Relaxed structures from a DFT study of interstitial H near the interface of amorphous Al2O3 on amorphous InGa3Zn2O8

They can include metastable forms and reference structures, such as a clean host or a free molecule. Learned potentials proposed many of the starting structures, and made any amorphous part.

A periodic cell (Al52Ga30HIn10O158Zn20, net moment 1 μB), relaxed in r2SCAN:
271
Lattice="11 0 0 0 11 0 0 0 25.3497" pbc="T T T"
Ga 8.384 3.911 0.235
O 7.888 9.376 0.219
O 0.285 9.952 0.29
In 2.499 3.953 0.422
Zn 3.569 0.813 0.587
Zn 7.721 0.383 0.718
O 5.617 7.209 0.768
Ga 9.594 9.08 0.931
Ga 5.524 5.223 0.953
Ga 3.471 7.378 0.989
O 3.671 5.509 1.146
O 8.996 5.453 1.15
O 5.759 3.163 1.208
In 0.031 6.233 1.283
O 1.58 7.927 1.258
H 5.051 10.42 1.51
O 2.957 2.319 1.631
O 8.962 2.792 1.609
O 4.095 10.158 1.55
Zn 10.908 2.869 1.707
O 0.339 0.97 1.795
Zn 1.328 9.883 2.005
O 6.361 0.32 2.118
O 8.995 10.548 2.128
O 0.829 4.45 2.289
O 9.858 7.776 2.32
Ga 6.024 2.046 2.606
O 5.956 5.452 2.798
Zn 8.306 6.354 2.759
O 3.91 7.842 2.793
O 7.247 7.952 3.118
Ga 10.22 0.39 3.233
Zn 8.697 3.59 3.323
Ga 5.613 7.22 3.325
Ga 2.769 1.913 3.387
Ga 3.905 9.728 3.404
O 2.555 0.066 3.529
In 7.31 9.972 3.478
O 0.244 9.801 3.666
O 0.952 6.698 3.825
O 4.594 2.361 3.858
Zn 4.744 4.466 3.9
O 7.232 2.394 3.951
Ga 10.667 8.013 3.982
Ga 1.28 4.762 4.053
O 9.947 1.92 4.281
O 8.682 5.196 4.297
Zn 2.779 7.121 4.397
O 5.429 9.827 4.405
O 1.767 2.846 4.557
O 3.092 5.172 4.644
O 8.695 10.681 4.908
O 2.997 8.933 5.047
O 5.122 7.211 5.142
Zn 1.586 10.269 5.079
Ga 8.262 1.499 5.259
Ga 5.454 2.368 5.575
O 5.851 4.191 5.596
O 9.993 7.936 5.651
O 0.523 4.668 5.779
Zn 10.642 2.92 5.912
Ga 4.696 8.866 5.999
O 6.635 1.09 6.155
In 7.779 4.964 6.212
Zn 4.79 5.825 6.386
O 8.712 2.846 6.531
In 2.425 3.831 6.532
Zn 10.75 6.284 6.621
O 3.99 2.37 6.721
In 9.073 9.516 6.69
O 0.592 10.29 6.676
O 4.545 10.458 7.009
O 7.018 9.097 7.125
O 0.92 2.467 7.443
O 1.359 7.046 7.418
O 9.2 5.66 7.487
Ga 6.335 10.778 7.507
O 6.308 5.967 7.613
Zn 1.494 0.605 7.735
O 3.63 5.076 7.73
O 4.23 8.034 7.779
Ga 0.86 8.734 7.761
O 8.708 0.181 8.1
Ga 4.399 1.897 8.45
In 8.003 2.231 8.524
O 10.115 8.832 8.455
O 6.093 1.201 8.738
Zn 2.887 6.7 8.69
Ga 3.849 9.768 8.666
In 6.184 7.782 8.763
O 3.107 0.705 8.888
Ga 5.434 4.807 8.941
O 2.03 9.453 8.938
Ga 0.353 2.732 9.225
O 7.115 4.013 9.15
Zn 8.77 5.143 9.28
O 9.638 3.221 9.555
O 4.466 3.285 9.647
O 5.543 9.732 9.554
O 0.216 0.85 9.677
O 1.603 3.953 9.822
Ga 9.545 10.928 9.79
O 4.87 6.294 9.941
Ga 9.524 7.9 9.925
O 7.804 7.275 9.952
Zn 1.87 0.006 10.348
O 10.117 6.235 10.355
Zn 6.284 0.261 10.588
O 8.193 1.021 10.581
O 2.191 6.907 10.65
Ga 3.067 3.338 10.825
O 9.784 9.472 10.988
In 0.775 5.399 11.2
O 3.019 9.817 11.311
O 2.424 1.737 11.493
In 9.147 2.616 11.679
Zn 7.803 6.315 11.734
Ga 4.384 6.388 11.733
Ga 2.204 8.315 11.893
O 3.524 4.673 12.037
O 5.299 1.057 12.063
O 0 3.539 12.065
O 8.204 4.482 12.15
O 6.044 6.936 12.383
Zn 3.651 0.202 12.511
O 10.273 1.066 12.814
Ga 1.048 1.558 12.771
Ga 9.844 9.113 12.844
O 3.485 7.49 12.991
O 8.489 7.843 12.964
O 0.631 8.343 12.981
O 0.688 5.656 13.305
Ga 6.182 1.889 13.405
O 1.947 0.061 13.486
Ga 6.726 8.258 13.519
O 8.027 2.134 13.63
O 5.988 3.699 13.686
Al 0.153 4.074 13.827
Al 7.832 4.108 13.835
Zn 4.109 4.157 13.764
O 6.577 10.056 13.768
O 1.367 2.797 14.042
Al 0.733 7.086 14.271
O 9.719 10.033 14.436
Ga 9.453 0.956 14.578
O 9.547 4.047 14.595
O 7.508 5.624 14.797
Al 3.76 7.527 14.818
O 4.214 5.727 15.018
O 5.531 1.381 15.119
O 5.786 7.635 15.088
O 3.399 9.332 15.092
Al 2.029 10.495 15.125
O 2.111 6.846 15.291
O 10.36 7.304 15.321
Al 6.496 10.864 15.304
O 3.319 3.453 15.513
Al 5.89 5.811 15.625
Al 8.801 6.514 15.713
Al 1.515 2.528 15.815
O 8.088 0.392 15.91
O 10.571 1.923 15.889
O 0.852 4.313 15.895
Al 2.555 5.159 15.858
Al 9.983 9.015 15.938
O 2.337 0.967 16.041
O 0.713 9.68 16.037
O 8.303 8.233 16.093
Al 4.83 2.725 16.16
Al 9.875 3.599 16.378
O 5.86 4.151 16.488
O 5.78 9.831 16.515
Al 6.629 8.239 16.731
Al 4.112 9.39 16.73
O 9.056 5.218 16.933
O 8.17 2.903 16.955
O 4.119 7.678 17.017
O 6.738 6.399 17.182
Al 7.385 4.453 17.362
Al 8.058 1.241 17.469
O 2.666 5.328 17.607
O 4.397 1.973 17.658
O 2.971 10.223 17.663
O 1.641 2.592 17.768
Al 1.214 9.653 17.767
Al 2.775 1.053 17.909
Al 2.95 7.003 18.143
O 10.281 9.149 18.113
O 10.419 3.506 18.199
O 1.492 7.989 18.237
O 6.631 0.652 18.331
Al 1.285 4.365 18.334
O 9.454 0.849 18.487
Al 0.02 1.836 18.527
O 6.942 8.575 18.459
O 0.992 0.243 18.581
O 0.223 5.767 18.601
Al 7.348 6.872 18.925
Al 9.563 5.094 18.953
Al 10.849 7.474 18.96
O 7.612 4.811 19.087
O 9.092 6.902 19.092
Al 5.228 1.596 19.206
Al 9.549 10.277 19.345
Al 6.479 10.103 19.371
O 3.49 0.976 19.671
O 4.833 9.388 19.665
O 3.558 6.83 19.773
O 6.051 2.956 20.121
O 1.982 4.271 20.068
O 6.063 6.479 20.09
O 0.568 1.932 20.246
O 8.054 10.097 20.232
Al 1.083 0.185 20.471
Al 6.245 4.741 20.522
O 5.809 0.506 20.624
Al 5.006 7.862 20.638
O 2.205 9.777 20.601
O 9.886 4.735 20.683
O 0.282 7.54 20.686
Al 3.881 10.512 20.671
Al 3.034 5.526 20.814
O 10.535 10.357 20.774
Al 1.403 3.061 21.248
O 4.465 4.646 21.396
Al 6.657 1.867 21.469
Al 0.14 5.865 21.537
Al 1.829 8.182 21.54
O 6.343 8.595 21.649
O 1.895 6.277 21.927
O 3.691 8.208 21.89
Al 7.71 9.579 21.897
O 8.343 2.371 21.957
O 7.284 4.91 22.035
Al 8.965 4.232 22.141
O 1.097 0.443 22.272
O 2.787 2.472 22.256
O 0.516 4.003 22.411
O 4.012 10.944 22.485
Al 10.724 10.203 22.587
Al 4.219 3.435 22.668
O 9.203 9.072 22.731
O 5.724 2.518 22.837
O 9.892 6.061 22.787
O 7.206 0.113 22.852
Al 2.577 0.843 23.033
O 0.928 8.878 23.05
Al 8.525 1.378 23.441
Al 6.675 5.78 23.462
O 5.102 6.405 23.484
Al 4.311 7.926 23.484
Al 5.481 10.81 23.519
Al 9.351 7.495 23.576
O 10.028 0.506 23.876
O 9.321 3.796 23.937
Al 0.081 4.022 24.08
O 7.682 7.114 24.076
O 5.47 9.158 24.166
O 4.103 3.525 24.431
O 2.97 8.026 24.632
O 2.129 0.559 24.692
Al 5.778 2.626 24.757
O 6.698 4.581 24.847
Al 1.163 8.471 24.805
O 5.172 0.91 24.855
O 7.6 1.94 24.853
O 0.969 5.228 25.005
O 10.394 7.731 25.009
O 0.54 2.635 25.1
Al 6.665 8.205 25.084
Al 0.414 0.793 25.224

A periodic cell (Al52Ga30HIn10O158Zn20, net moment 1 μB), relaxed in r2SCAN:
271
Lattice="11 0 0 0 11 0 0 0 25.3497" pbc="T T T"
Ga 8.368 3.891 0.229
O 7.886 9.362 0.203
O 0.296 9.893 0.263
In 2.494 3.891 0.419
Zn 7.649 0.364 0.736
Zn 3.586 0.726 0.685
O 5.614 7.16 0.706
Ga 9.605 9.078 0.935
Ga 5.531 5.201 0.981
Ga 3.37 7.294 1.039
O 3.673 5.447 1.139
O 8.933 5.46 1.134
O 5.761 3.173 1.206
O 1.495 7.718 1.192
In 10.974 6.165 1.266
O 8.989 2.798 1.592
O 3.375 10.036 1.607
O 2.985 2.298 1.671
Zn 10.933 2.833 1.713
O 0.369 0.95 1.757
Zn 1.475 9.779 1.886
O 6.285 0.334 2.136
O 8.999 10.552 2.105
O 0.804 4.435 2.302
O 9.859 7.78 2.323
Ga 6.034 2.069 2.62
O 5.992 5.491 2.802
Zn 8.299 6.386 2.774
O 3.923 7.789 2.779
O 7.237 7.996 3.018
Ga 10.285 0.355 3.187
Zn 8.728 3.632 3.289
Ga 5.622 7.267 3.345
Ga 3.863 9.805 3.385
Ga 2.828 2.001 3.458
In 7.293 10.005 3.461
O 0.393 9.81 3.575
O 0.958 6.694 3.825
O 7.289 2.431 3.915
O 4.649 2.501 3.869
Zn 4.781 4.546 3.932
O 2.82 0.278 3.981
Ga 10.726 8.054 3.951
Ga 1.273 4.787 4.067
O 10.009 1.889 4.246
O 8.724 5.224 4.285
Zn 2.784 7.117 4.367
O 5.418 9.747 4.355
O 1.759 2.925 4.577
O 3.107 5.198 4.669
O 8.717 10.682 4.872
O 2.973 8.903 5.021
Zn 1.625 10.328 5.118
Ga 8.312 1.516 5.202
O 5.183 7.211 5.164
Ga 5.481 2.421 5.583
O 5.906 4.232 5.621
O 10.048 7.988 5.625
O 0.521 4.697 5.805
Zn 10.701 2.905 5.871
Ga 4.644 8.855 5.965
O 6.657 1.103 6.08
In 7.825 4.984 6.203
Zn 4.822 5.846 6.415
O 8.749 2.862 6.486
In 2.437 3.868 6.547
Zn 10.763 6.324 6.599
O 4.027 2.413 6.732
In 9.134 9.566 6.678
O 0.587 10.292 6.685
O 4.55 10.452 6.978
O 7.09 9.146 7.165
O 0.949 2.465 7.437
Ga 6.334 10.802 7.406
O 9.207 5.727 7.488
O 1.362 7.051 7.457
O 6.339 5.991 7.644
Zn 1.518 0.603 7.746
O 3.658 5.088 7.749
O 4.239 8.044 7.766
Ga 0.876 8.743 7.774
O 8.826 0.244 8.063
Ga 4.436 1.917 8.452
In 8.039 2.23 8.476
O 10.132 8.864 8.476
O 6.128 1.182 8.688
Zn 2.915 6.715 8.692
Ga 3.871 9.783 8.656
In 6.206 7.816 8.757
O 3.144 0.727 8.897
O 2.051 9.496 8.926
Ga 5.468 4.825 8.951
O 7.141 4.002 9.144
Ga 0.374 2.739 9.215
Zn 8.79 5.138 9.258
O 9.653 3.224 9.527
O 5.513 9.713 9.596
O 0.252 0.871 9.704
O 4.512 3.291 9.666
O 1.635 3.962 9.801
Ga 9.592 10.92 9.764
O 4.876 6.308 9.948
Ga 9.529 7.909 9.924
O 7.805 7.312 9.977
Zn 1.9 0.032 10.36
O 10.102 6.236 10.365
Zn 6.301 0.245 10.561
O 8.21 0.992 10.558
O 2.177 6.941 10.637
Ga 3.093 3.354 10.818
O 9.816 9.476 10.996
In 0.797 5.42 11.152
O 3.006 9.835 11.344
O 2.451 1.775 11.535
In 9.126 2.591 11.64
Zn 7.842 6.312 11.728
Ga 4.42 6.39 11.739
Ga 2.211 8.32 11.904
O 5.319 1.051 12.046
O 0.003 3.518 11.975
O 3.521 4.693 12.038
O 8.248 4.477 12.168
O 6.076 6.907 12.402
Zn 3.662 0.221 12.519
O 10.283 1.106 12.841
Ga 1.062 1.597 12.797
Ga 9.859 9.11 12.843
O 3.502 7.487 12.985
O 8.512 7.835 12.977
O 0.648 8.344 13.009
O 0.629 5.651 13.281
Ga 6.181 1.895 13.39
O 1.951 0.106 13.507
Ga 6.744 8.25 13.515
O 8.025 2.138 13.636
O 5.989 3.706 13.669
Al 0.054 4.063 13.679
Al 7.832 4.098 13.84
Zn 4.108 4.162 13.761
O 6.587 10.047 13.76
O 1.278 2.868 14.093
Al 0.722 7.063 14.273
O 9.731 10.032 14.436
Ga 9.455 0.955 14.584
O 9.562 4.045 14.618
O 7.515 5.611 14.807
Al 3.755 7.514 14.807
O 4.221 5.721 15.025
O 5.527 1.381 15.106
O 5.785 7.631 15.08
O 3.369 9.318 15.083
Al 2.007 10.495 15.128
O 2.109 6.804 15.274
O 10.362 7.289 15.339
Al 6.496 10.866 15.287
O 3.313 3.442 15.504
Al 5.894 5.806 15.621
Al 8.799 6.505 15.728
O 8.088 0.384 15.906
O 10.56 1.907 15.925
Al 1.483 2.523 15.855
Al 2.584 5.147 15.893
Al 9.98 9.006 15.933
O 2.325 0.962 16.051
O 8.298 8.227 16.093
O 0.706 9.671 16.057
Al 4.822 2.713 16.158
O 0.894 4.294 16.161
Al 9.877 3.583 16.405
O 5.853 4.141 16.48
O 5.766 9.838 16.493
Al 6.609 8.239 16.714
Al 4.099 9.397 16.705
O 9.04 5.2 16.947
O 8.154 2.889 16.968
O 4.131 7.691 17.021
O 6.721 6.4 17.183
Al 7.368 4.439 17.366
Al 8.061 1.223 17.468
O 2.733 5.337 17.638
O 4.395 1.966 17.662
O 2.977 10.212 17.679
O 1.633 2.536 17.82
Al 1.213 9.634 17.786
Al 2.773 1.041 17.923
O 10.283 9.121 18.133
O 10.38 3.47 18.227
Al 1.262 4.362 18.213
Al 2.988 7.008 18.168
O 6.623 0.639 18.319
O 1.511 7.971 18.256
O 6.92 8.586 18.437
O 9.426 0.802 18.52
O 0.975 0.211 18.608
Al 0.003 1.809 18.554
O 0.208 5.755 18.571
Al 9.556 5.086 18.939
Al 7.341 6.886 18.915
Al 10.847 7.453 18.947
O 7.566 4.838 19.086
O 9.083 6.896 19.078
Al 5.234 1.591 19.211
Al 6.476 10.116 19.356
Al 9.515 10.22 19.369
O 3.522 0.943 19.676
O 3.607 6.823 19.799
O 4.872 9.376 19.752
O 1.954 4.264 20.029
O 6.052 2.98 20.097
O 6.132 6.557 20.192
O 0.534 1.895 20.276
O 8.015 9.969 20.263
Al 1.03 0.151 20.491
Al 6.249 4.767 20.518
O 5.889 0.531 20.633
O 2.161 9.741 20.582
O 9.863 4.723 20.663
O 0.256 7.506 20.679
Al 5.001 7.867 20.735
Al 3.817 10.47 20.669
Al 3.022 5.492 20.78
O 10.487 10.331 20.805
Al 1.385 3.061 21.211
Al 6.691 1.921 21.427
O 4.463 4.622 21.378
Al 0.13 5.826 21.516
Al 1.783 8.148 21.535
O 1.888 6.246 21.904
O 3.626 8.217 21.913
O 6.194 8.685 21.95
O 8.357 2.363 21.96
O 7.275 4.867 22.04
Al 7.678 9.566 21.956
Al 8.981 4.231 22.145
O 2.759 2.459 22.231
O 1.091 0.38 22.288
O 0.484 3.983 22.385
O 3.988 10.942 22.456
Al 4.21 3.394 22.641
Al 10.701 10.17 22.617
O 9.182 9.036 22.74
O 5.696 2.422 22.819
O 9.866 6.018 22.767
O 7.244 0.091 22.908
Al 2.556 0.843 23.04
O 0.893 8.811 23.047
O 5.096 6.393 23.415
Al 5.494 10.947 23.406
Al 8.541 1.392 23.466
Al 6.658 5.741 23.456
Al 4.249 7.859 23.476
Al 9.343 7.457 23.559
O 10.027 0.485 23.889
O 9.323 3.746 23.937
O 7.665 7.087 24.047
Al 0.089 3.971 24.069
O 4.102 3.497 24.401
O 5.333 9.24 24.37
O 2.159 0.566 24.695
O 2.97 8.013 24.659
Al 5.752 2.612 24.774
O 6.681 4.557 24.826
Al 1.12 8.38 24.795
O 5.141 0.879 24.858
O 7.572 1.932 24.862
O 0.964 5.181 24.986
O 10.344 7.69 24.998
O 0.566 2.6 25.083
Al 6.736 8.125 25.145
Al 0.446 0.754 25.23
H 4.789 9.489 25.15

A periodic cell (Al52Ga30HIn10O158Zn20, charge -1), relaxed in r2SCAN:
271
Lattice="11 0 0 0 11 0 0 0 25.3497" pbc="T T T"
Ga 8.286 3.916 0.133
O 0.28 9.94 0.267
In 2.472 3.9 0.422
Zn 3.576 0.694 0.684
O 5.447 7.162 0.697
O 7.734 8.896 0.839
Zn 7.974 0.845 0.94
Ga 5.464 5.228 0.979
Ga 3.421 7.331 1.004
Ga 9.547 9.067 0.98
O 5.727 3.229 1.198
O 8.957 5.33 1.248
O 3.601 5.445 1.231
O 1.504 7.741 1.195
In 10.966 6.196 1.252
O 8.888 2.686 1.527
O 2.977 2.305 1.677
Zn 10.861 2.884 1.669
O 3.293 10.107 1.712
O 0.378 1.026 1.752
Zn 1.438 9.697 1.87
O 6.431 0.452 2.11
O 9.099 10.533 2.203
O 0.708 4.46 2.348
O 9.893 7.747 2.387
Ga 5.989 2.124 2.614
O 5.959 5.515 2.812
Zn 8.313 6.402 2.781
O 3.917 7.818 2.804
Ga 10.385 0.369 3.189
Zn 8.653 3.663 3.179
In 7.308 9.904 3.25
Ga 2.782 2.008 3.449
Ga 5.6 7.277 3.406
Ga 3.83 9.832 3.438
O 7.298 7.862 3.474
O 0.438 9.812 3.615
O 4.61 2.541 3.869
O 7.244 2.496 3.943
Zn 4.719 4.574 3.891
O 0.985 6.71 3.923
Ga 10.747 8.062 3.991
O 2.868 0.341 4.119
Ga 1.23 4.805 4.087
O 9.994 1.821 4.286
O 8.76 5.171 4.289
O 5.434 9.735 4.316
Zn 2.821 7.124 4.384
O 1.705 2.924 4.578
O 3.073 5.167 4.71
O 8.555 10.643 4.902
O 2.949 8.929 5.066
Ga 8.267 1.484 5.163
O 5.032 7.2 5.204
Zn 1.625 10.363 5.154
Ga 5.465 2.461 5.559
O 5.875 4.272 5.623
O 10.085 8.008 5.678
Zn 10.682 2.884 5.843
O 0.494 4.681 5.841
Ga 4.634 8.878 5.967
O 6.626 1.17 6.128
In 7.816 4.943 6.163
O 8.736 2.836 6.481
In 2.417 3.859 6.531
Zn 4.786 5.824 6.451
Zn 10.729 6.304 6.61
In 9.051 9.555 6.643
O 4.026 2.44 6.738
O 0.521 10.319 6.675
O 4.533 10.454 6.99
O 7.03 9.14 7.201
O 0.941 2.444 7.437
Ga 6.315 10.821 7.39
O 9.148 5.728 7.475
O 1.297 7.055 7.498
O 6.297 5.991 7.677
Ga 0.803 8.756 7.734
Zn 1.5 0.577 7.755
O 3.598 5.083 7.777
O 4.188 8.053 7.816
O 8.772 0.231 8.061
Ga 4.425 1.919 8.448
In 8.021 2.218 8.462
O 10.068 8.888 8.472
O 6.105 1.172 8.708
Zn 2.854 6.713 8.707
Ga 3.84 9.784 8.671
In 6.15 7.816 8.785
O 3.134 0.733 8.894
O 1.99 9.549 8.859
Ga 5.436 4.822 8.967
O 7.109 3.978 9.122
Ga 0.351 2.723 9.198
Zn 8.741 5.126 9.243
O 9.637 3.219 9.526
O 5.47 9.707 9.638
O 0.214 0.859 9.693
O 4.482 3.286 9.671
Ga 9.561 10.901 9.747
O 1.589 3.94 9.827
Ga 9.492 7.904 9.912
O 4.85 6.29 9.984
O 7.765 7.326 9.986
Zn 1.871 0.024 10.346
O 10.047 6.222 10.353
Zn 6.293 0.241 10.56
O 8.203 0.99 10.556
O 2.081 6.914 10.621
Ga 3.06 3.337 10.824
O 9.791 9.466 10.988
In 0.717 5.382 11.187
O 2.976 9.791 11.289
O 2.43 1.728 11.492
In 9.149 2.582 11.66
Zn 7.845 6.302 11.729
Ga 4.437 6.352 11.779
Ga 2.189 8.28 11.884
O 3.523 4.659 12.048
O 5.305 1.018 12.054
O 10.984 3.522 12.066
O 8.197 4.45 12.129
O 6.084 6.886 12.422
Zn 3.658 0.157 12.491
O 10.281 1.036 12.807
Ga 1.054 1.528 12.77
Ga 9.854 9.112 12.842
O 3.498 7.476 12.969
O 8.513 7.827 12.967
O 0.631 8.334 12.989
O 0.649 5.648 13.288
Ga 6.18 1.851 13.4
O 1.964 0.038 13.482
Ga 6.753 8.231 13.539
O 8.026 2.098 13.609
O 5.987 3.664 13.665
Al 0.156 4.057 13.842
Zn 4.106 4.112 13.768
Al 7.827 4.083 13.818
O 6.584 10.029 13.772
O 1.38 2.777 14.023
Al 0.718 7.068 14.268
O 9.716 10.015 14.441
Ga 9.45 0.934 14.574
O 9.533 4.013 14.582
O 7.503 5.602 14.78
Al 3.764 7.507 14.811
O 4.215 5.703 15
O 5.527 1.354 15.118
O 5.786 7.611 15.089
O 3.412 9.309 15.082
Al 2.042 10.473 15.125
O 2.113 6.822 15.259
O 10.358 7.281 15.333
Al 6.495 10.836 15.309
O 3.32 3.431 15.513
Al 5.888 5.788 15.618
Al 8.795 6.488 15.71
Al 1.513 2.511 15.802
O 0.846 4.303 15.833
Al 2.549 5.14 15.842
O 8.085 0.371 15.906
O 10.57 1.909 15.869
O 2.341 0.955 16.028
Al 9.982 8.996 15.953
O 0.716 9.659 16.022
O 8.296 8.209 16.078
Al 4.824 2.694 16.17
Al 9.849 3.57 16.372
O 5.856 4.125 16.476
O 5.781 9.797 16.513
Al 6.634 8.21 16.739
Al 4.115 9.357 16.732
O 8.154 2.871 16.944
O 9.043 5.186 16.915
O 4.104 7.641 16.995
O 6.734 6.37 17.175
Al 7.38 4.426 17.358
Al 8.041 1.211 17.474
O 2.643 5.307 17.589
O 2.959 10.197 17.633
O 4.391 1.947 17.668
O 1.632 2.586 17.743
Al 1.211 9.625 17.757
Al 2.766 1.027 17.904
Al 2.938 6.979 18.133
O 10.268 9.13 18.087
O 10.401 3.48 18.188
O 1.469 7.947 18.188
O 6.62 0.611 18.324
Al 1.284 4.34 18.348
O 0.993 0.235 18.538
O 9.453 0.828 18.466
Al 0.011 1.816 18.514
O 6.952 8.54 18.462
O 0.203 5.722 18.616
Al 7.338 6.835 18.936
Al 10.838 7.439 18.945
Al 9.547 5.051 18.993
O 7.604 4.771 19.081
O 9.084 6.862 19.085
Al 5.223 1.551 19.222
Al 9.552 10.266 19.341
Al 6.466 10.055 19.394
O 4.808 9.339 19.614
O 3.462 0.927 19.67
O 3.55 6.81 19.757
O 6.069 2.888 20.141
O 1.983 4.248 20.053
O 6.048 6.432 20.083
O 0.57 1.921 20.22
O 8.061 10.108 20.227
Al 1.126 0.169 20.427
Al 6.217 4.685 20.528
O 2.194 9.721 20.521
O 5.776 0.439 20.607
Al 4.994 7.829 20.631
O 9.833 4.689 20.732
O 0.281 7.521 20.65
Al 3.878 10.445 20.679
O 10.563 10.357 20.742
Al 3.021 5.513 20.8
Al 1.396 3.043 21.243
O 4.448 4.614 21.344
Al 6.636 1.767 21.531
Al 1.808 8.176 21.519
Al 0.126 5.859 21.561
O 6.353 8.6 21.559
O 1.903 6.288 21.906
O 3.683 8.26 21.869
Al 7.684 9.601 21.891
O 8.322 2.265 22.038
O 7.256 4.861 22.034
Al 8.875 4.049 22.124
O 1.195 0.407 22.199
O 2.781 2.476 22.236
O 0.557 4.035 22.394
O 4.019 10.92 22.491
Al 4.193 3.447 22.647
Al 10.757 10.261 22.563
O 7.108 0.125 22.824
O 5.641 2.482 22.816
O 9.974 6.205 22.802
O 9.174 9.175 22.762
Al 2.613 0.857 23.03
O 0.897 8.869 23.026
O 5.075 6.435 23.318
Al 6.654 5.829 23.416
Al 4.28 7.944 23.48
Al 8.461 1.216 23.613
Al 9.324 7.568 23.566
Al 5.441 10.811 23.591
O 10.175 0.61 23.749
O 9.333 3.942 23.905
O 7.636 7.193 24.006
Al 0.082 4.07 24.053
O 5.481 9.147 24.18
O 4.073 3.578 24.407
O 2.94 8.032 24.628
O 2.153 0.631 24.679
O 7.495 2.264 24.731
Al 5.694 2.648 24.741
Al 1.113 8.422 24.776
O 5.104 0.936 24.886
O 6.641 4.748 24.861
O 0.976 5.236 25.008
O 10.312 7.754 25.037
H 8.358 10.981 25
O 0.531 2.679 25.093
Al 0.446 0.798 25.196
Al 6.607 8.144 25.155
